Relaxed structures: In0.8125Ga0.1875P/AlAs on GaAs(001)

Each layer is strained to the substrate's lattice, and an alloy is one quasirandom cell.

A superlattice of the two layers (Al24As24Ga5In19P24), relaxed in r2SCAN:
96
Lattice="7.9917 0 0 0 7.9917 0 0 0 34.9098" pbc="T T T"
Ga 4.019 4.025 0.735
In 7.967 4.019 0.733
In 4.018 7.972 0.734
In 7.958 7.968 0.78
P 2.099 4.002 2.102
P 2.014 0.001 2.238
P 5.894 4.091 2.204
P 5.961 7.882 2.341
In 2.044 2.043 3.697
In 5.954 2.03 3.7
Ga 5.946 5.946 3.709
In 2.031 5.954 3.702
P 7.889 5.972 5.073
P 0.005 2.004 5.163
P 4.085 5.89 5.197
P 3.998 2.098 5.287
Ga 4.015 4.011 6.661
In 7.979 4.012 6.661
In 4.01 7.97 6.662
In 7.973 7.963 6.657
P 2.103 4.01 8.063
P 5.893 3.996 8.088
P 2.006 7.983 8.185
P 5.982 7.99 8.21
In 2.044 2.041 9.679
In 5.956 2.04 9.681
In 2.042 5.955 9.675
In 5.952 5.952 9.678
P 0 5.972 11.138
P 7.985 2.016 11.164
P 4.013 2.104 11.301
P 3.998 5.891 11.276
Ga 4.014 4.014 12.715
In 7.973 4.01 12.701
In 4.015 7.978 12.701
In 7.966 7.973 12.666
P 2.095 3.998 14.09
P 1.984 0.003 14.171
P 5.9 4.089 14.179
P 6 7.889 14.261
In 5.977 2.013 15.646
In 2.016 2.022 15.656
In 2.011 5.974 15.657
Ga 5.975 5.97 15.65
P 4.094 5.993 17.117
P 7.889 5.969 17.083
P 4 1.999 17.214
P 7.988 2.014 17.179
Al 7.968 7.971 18.419
Al 4.018 4.016 18.46
Al 7.968 4.013 18.454
Al 4.017 7.973 18.457
As 1.987 7.966 19.836
As 1.995 4.019 19.851
As 5.995 4 19.898
As 6.003 7.987 19.883
Al 1.994 1.996 21.252
Al 5.996 1.996 21.297
Al 1.994 5.995 21.292
Al 5.998 5.996 21.307
As 0.011 1.998 22.703
As 3.984 1.996 22.697
As 0.004 5.996 22.721
As 3.992 5.997 22.714
Al 0.004 0.005 24.131
Al 3.992 0.004 24.129
Al 0.004 3.993 24.13
Al 3.992 3.993 24.128
As 5.994 0.003 25.547
As 5.995 3.995 25.549
As 1.998 0.002 25.552
As 1.997 3.996 25.555
Al 1.996 1.997 26.972
Al 5.996 1.997 26.972
Al 1.996 5.997 26.973
Al 5.996 5.997 26.972
As 0.001 1.99 28.397
As 3.995 1.998 28.384
As 0.002 6.004 28.403
As 3.995 5.997 28.39
Al 0.004 0.005 29.843
Al 3.993 0.005 29.809
Al 0.004 3.993 29.808
Al 3.993 3.993 29.803
As 5.973 0.006 31.245
As 1.999 3.986 31.23
As 5.993 3.992 31.213
As 2.02 0.012 31.262
Al 5.975 5.98 32.641
Al 2.019 2.014 32.696
Al 5.975 2.014 32.659
Al 2.017 5.98 32.652
As 7.972 1.984 34.043
As 7.987 6.008 33.997
As 4.019 2.097 34.127
As 4.001 5.901 34.079
